Relaxed surfaces of ScHf4N4 (I4/m)

Miller indices refer to the conventional cell with roughly a = 7.2 Å, c = 4.5 Å. A slab's termination, or an adsorbate's site, needn't be the most stable one. Unless it was free, the lattice is the bulk crystal's, which may come from another functional.

A (001) slab (16 Hf, 16 N and 4 Sc atoms), relaxed in r2SCAN:
36
Lattice="7.1838 0 0 0 7.1838 0 0 0 21.7464" pbc="T T F"
N 4.997 0.73 7.457
N 0.73 2.187 7.457
N 6.454 4.997 7.457
N 2.187 6.454 7.457
Sc 0 0 7.569
Hf 2.772 1.343 7.598
Hf 5.841 2.772 7.598
Hf 1.343 4.412 7.598
Hf 4.412 5.841 7.598
N 2.882 1.421 9.709
N 5.763 2.882 9.709
N 1.421 4.301 9.709
N 4.301 5.763 9.709
Hf 4.981 0.767 9.789
Hf 0.767 2.203 9.789
Sc 3.592 3.592 9.769
Hf 6.417 4.981 9.789
Hf 2.203 6.417 9.789
Sc 0 0 11.977
N 5.013 0.709 12.038
Hf 2.825 1.389 11.957
N 0.709 2.171 12.038
Hf 5.795 2.825 11.957
Hf 1.389 4.359 11.957
N 6.474 5.013 12.038
Hf 4.359 5.795 11.957
N 2.171 6.474 12.038
Hf 4.935 0.82 14.149
Hf 0.82 2.249 14.149
Hf 6.364 4.935 14.149
Hf 2.249 6.364 14.149
Sc 3.592 3.592 14.177
N 2.862 1.405 14.289
N 5.778 2.862 14.289
N 1.405 4.321 14.289
N 4.321 5.778 14.289

A (001) slab with F added as an adsorbate (1 F, 16 Hf, 16 N and 4 Sc atoms), relaxed in r2SCAN with the first 18 atoms held:
37
Lattice="7.1838 0 0 0 7.1838 0 0 0 21.7464" pbc="T T F"
N 4.997 0.73 6.207
N 0.73 2.187 6.207
N 6.454 4.997 6.207
N 2.187 6.454 6.207
Sc 0 0 6.319
Hf 2.772 1.343 6.348
Hf 5.841 2.772 6.348
Hf 1.343 4.412 6.348
Hf 4.412 5.841 6.348
Hf 4.981 0.767 8.539
N 2.882 1.421 8.459
Hf 0.767 2.203 8.539
N 5.763 2.882 8.459
Sc 3.592 3.592 8.519
N 1.421 4.301 8.459
Hf 6.417 4.981 8.539
N 4.301 5.763 8.459
Hf 2.203 6.417 8.539
Hf 2.832 1.363 10.708
Hf 5.802 2.824 10.703
Hf 1.397 4.385 10.704
Hf 4.35 5.794 10.714
N 5.02 0.706 10.782
N 0.73 2.183 10.797
N 6.478 5.017 10.787
N 2.182 6.468 10.811
Sc 0.025 7.178 10.767
Hf 4.948 0.826 12.88
Hf 0.822 2.261 12.887
Sc 3.609 3.59 12.933
Hf 6.359 4.926 12.885
N 2.872 1.429 12.995
N 5.79 2.857 13.043
N 1.408 4.305 12.993
N 4.339 5.786 13.03
Hf 2.26 6.375 13.132
F 1.98 6.474 15.054

A (001) slab with F added as an adsorbate (1 F, 16 Hf, 16 N and 4 Sc atoms), relaxed in r2SCAN with the first 18 atoms held:
37
Lattice="7.1838 0 0 0 7.1838 0 0 0 21.7464" pbc="T T F"
N 4.997 0.73 6.207
N 0.73 2.187 6.207
N 6.454 4.997 6.207
N 2.187 6.454 6.207
Sc 0 0 6.319
Hf 2.772 1.343 6.348
Hf 5.841 2.772 6.348
Hf 1.343 4.412 6.348
Hf 4.412 5.841 6.348
Hf 4.981 0.767 8.539
N 2.882 1.421 8.459
Hf 0.767 2.203 8.539
N 5.763 2.882 8.459
Sc 3.592 3.592 8.519
N 1.421 4.301 8.459
Hf 6.417 4.981 8.539
N 4.301 5.763 8.459
Hf 2.203 6.417 8.539
Hf 2.832 1.362 10.702
Hf 5.792 2.84 10.72
Hf 1.388 4.368 10.697
Hf 4.372 5.795 10.724
N 5.013 0.71 10.778
N 0.727 2.179 10.778
N 6.473 5.01 10.813
N 2.19 6.462 10.808
Sc 0.008 7.173 10.762
Hf 4.916 0.835 12.876
Hf 0.817 2.235 12.865
Sc 3.637 3.599 12.923
N 1.488 4.223 12.9
N 2.838 1.396 13.046
Hf 6.454 5.005 12.98
Hf 2.188 6.349 12.976
N 5.809 2.889 13.057
N 4.331 5.803 13.056
F 0.545 6.031 14.467

A (310) slab (16 Hf, 16 N and 4 Sc atoms), relaxed in r2SCAN:
36
Lattice="4.4976 0 0 2.2488 11.3586 0 0 0 22.0023" pbc="T T F"
N 4.498 4.564 7.536
N 4.498 9.079 7.487
N 2.249 11.327 7.535
Sc 4.498 2.23 7.597
Hf 2.249 4.669 7.633
N 2.249 6.816 7.558
Hf 2.249 9.081 7.624
Hf 4.498 6.88 7.734
Hf 4.498 11.197 7.727
N 4.498 2.248 9.815
Hf 4.498 4.502 9.775
N 2.249 4.552 9.774
N 4.498 6.793 9.83
N 2.249 0.031 9.859
Hf 4.498 0.034 9.87
Hf 2.249 2.309 9.949
Hf 2.249 6.748 9.936
Sc 4.498 9.079 9.927
N 2.249 2.241 12.143
Hf 4.498 2.238 12.132
Sc 2.249 4.551 12.076
Hf 4.498 6.882 12.067
Hf 4.498 11.322 12.053
N 4.498 0.023 12.187
N 2.249 6.838 12.173
Hf 2.249 9.129 12.227
N 4.498 9.079 12.228
Hf 2.249 2.433 14.276
Hf 2.249 6.751 14.268
Sc 4.498 0.042 14.406
Hf 4.498 4.549 14.378
N 4.498 6.815 14.445
Hf 4.498 8.961 14.369
N 4.498 2.304 14.467
N 2.249 4.551 14.515
N 2.249 9.066 14.467

A (310) slab with F added as an adsorbate (1 F, 32 Hf, 32 N and 8 Sc atoms), relaxed in r2SCAN with the first 36 atoms held:
73
Lattice="8.9952 0 0 2.2488 11.3586 0 0 0 22.0023" pbc="T T F"
N 4.498 9.079 6.237
N 8.995 9.079 6.237
Sc 4.498 2.23 6.347
Sc 8.995 2.23 6.347
N 4.498 4.564 6.286
N 8.995 4.564 6.286
N 2.249 6.816 6.308
N 6.746 6.816 6.308
N 2.249 11.327 6.285
N 6.746 11.327 6.285
Hf 2.249 4.669 6.383
Hf 6.746 4.669 6.383
Hf 2.249 9.081 6.374
Hf 6.746 9.081 6.374
Hf 4.498 6.88 6.484
Hf 8.995 6.88 6.484
Hf 4.498 11.197 6.477
Hf 8.995 11.197 6.477
Hf 4.498 4.502 8.525
Hf 8.995 4.502 8.525
N 2.249 4.552 8.524
N 6.746 4.552 8.524
N 2.249 0.031 8.609
Hf 4.498 0.034 8.62
N 6.746 0.031 8.609
Hf 8.995 0.034 8.62
N 4.498 2.248 8.565
N 8.995 2.248 8.565
N 4.498 6.793 8.58
N 8.995 6.793 8.58
Hf 2.249 2.309 8.699
Hf 6.746 2.309 8.699
Hf 2.249 6.748 8.686
Hf 6.746 6.748 8.686
Sc 4.498 9.079 8.677
Sc 8.995 9.079 8.677
Sc 2.248 4.544 10.826
Sc 6.752 4.563 10.816
Hf 4.509 6.88 10.811
Hf 9.001 6.889 10.818
Hf 4.483 11.316 10.802
Hf 9.003 11.312 10.834
N 4.493 0.032 10.933
N 2.232 2.23 10.904
Hf 4.484 2.247 10.875
Hf 8.99 2.231 10.89
N 6.738 2.251 10.884
N 2.259 6.836 10.919
N 6.754 6.841 10.924
N 8.991 0.023 10.964
Hf 2.243 9.133 10.971
N 4.5 9.072 10.986
Hf 6.762 9.131 10.976
N 9.002 9.067 10.986
Hf 2.234 2.432 13.038
Hf 6.73 2.463 12.986
Hf 2.264 6.739 13.008
Hf 6.761 6.76 13.021
Sc 4.489 0.051 13.117
Hf 8.991 4.549 13.148
Hf 4.495 4.551 13.127
N 2.327 8.99 13.137
Hf 4.509 8.96 13.114
N 4.491 2.311 13.214
N 8.973 2.304 13.224
N 4.512 6.818 13.182
N 9.008 6.829 13.185
Hf 9.03 8.997 13.189
N 6.774 9.085 13.223
N 2.246 4.544 13.273
N 6.747 4.578 13.262
Sc 11.067 11.352 13.268
F 9.628 10.374 14.657

A (310) slab with F added as an adsorbate (1 F, 32 Hf, 32 N and 8 Sc atoms), relaxed in r2SCAN with the first 36 atoms held:
73
Lattice="8.9952 0 0 2.2488 11.3586 0 0 0 22.0023" pbc="T T F"
N 4.498 9.079 6.237
N 8.995 9.079 6.237
Sc 4.498 2.23 6.347
Sc 8.995 2.23 6.347
N 4.498 4.564 6.286
N 8.995 4.564 6.286
N 2.249 6.816 6.308
N 6.746 6.816 6.308
N 2.249 11.327 6.285
N 6.746 11.327 6.285
Hf 2.249 4.669 6.383
Hf 6.746 4.669 6.383
Hf 2.249 9.081 6.374
Hf 6.746 9.081 6.374
Hf 4.498 6.88 6.484
Hf 8.995 6.88 6.484
Hf 4.498 11.197 6.477
Hf 8.995 11.197 6.477
Hf 4.498 4.502 8.525
Hf 8.995 4.502 8.525
N 2.249 4.552 8.524
N 6.746 4.552 8.524
N 2.249 0.031 8.609
Hf 4.498 0.034 8.62
N 6.746 0.031 8.609
Hf 8.995 0.034 8.62
N 4.498 2.248 8.565
N 8.995 2.248 8.565
N 4.498 6.793 8.58
N 8.995 6.793 8.58
Hf 2.249 2.309 8.699
Hf 6.746 2.309 8.699
Hf 2.249 6.748 8.686
Hf 6.746 6.748 8.686
Sc 4.498 9.079 8.677
Sc 8.995 9.079 8.677
Sc 2.249 4.546 10.823
Sc 6.744 4.554 10.819
Hf 4.497 6.886 10.812
Hf 8.997 6.903 10.821
Hf 4.498 11.319 10.797
Hf 8.995 11.299 10.832
N 4.499 0.02 10.947
N 8.994 0.02 10.947
N 2.249 2.239 10.889
Hf 4.494 2.236 10.876
N 6.746 2.242 10.891
Hf 8.998 2.238 10.873
N 2.25 6.835 10.921
N 6.747 6.835 10.919
Hf 2.229 9.125 10.972
N 4.498 9.073 10.991
Hf 6.766 9.124 10.972
N 8.995 9.08 10.997
Hf 2.248 2.431 13.023
Hf 6.747 2.438 13.001
Hf 2.256 6.738 13.012
Hf 6.741 6.741 13.011
Sc 0.02 0.046 13.141
Sc 4.476 0.045 13.142
Hf 4.498 4.542 13.123
Hf 8.996 4.547 13.12
Hf 4.498 8.953 13.12
N 4.5 2.302 13.215
N 8.995 2.305 13.214
N 4.498 6.81 13.187
N 8.995 6.808 13.193
N 2.269 9.054 13.176
N 6.727 9.056 13.177
N 2.249 4.548 13.257
N 6.747 4.553 13.253
Hf 8.997 8.945 13.325
F 8.997 9.457 15.205
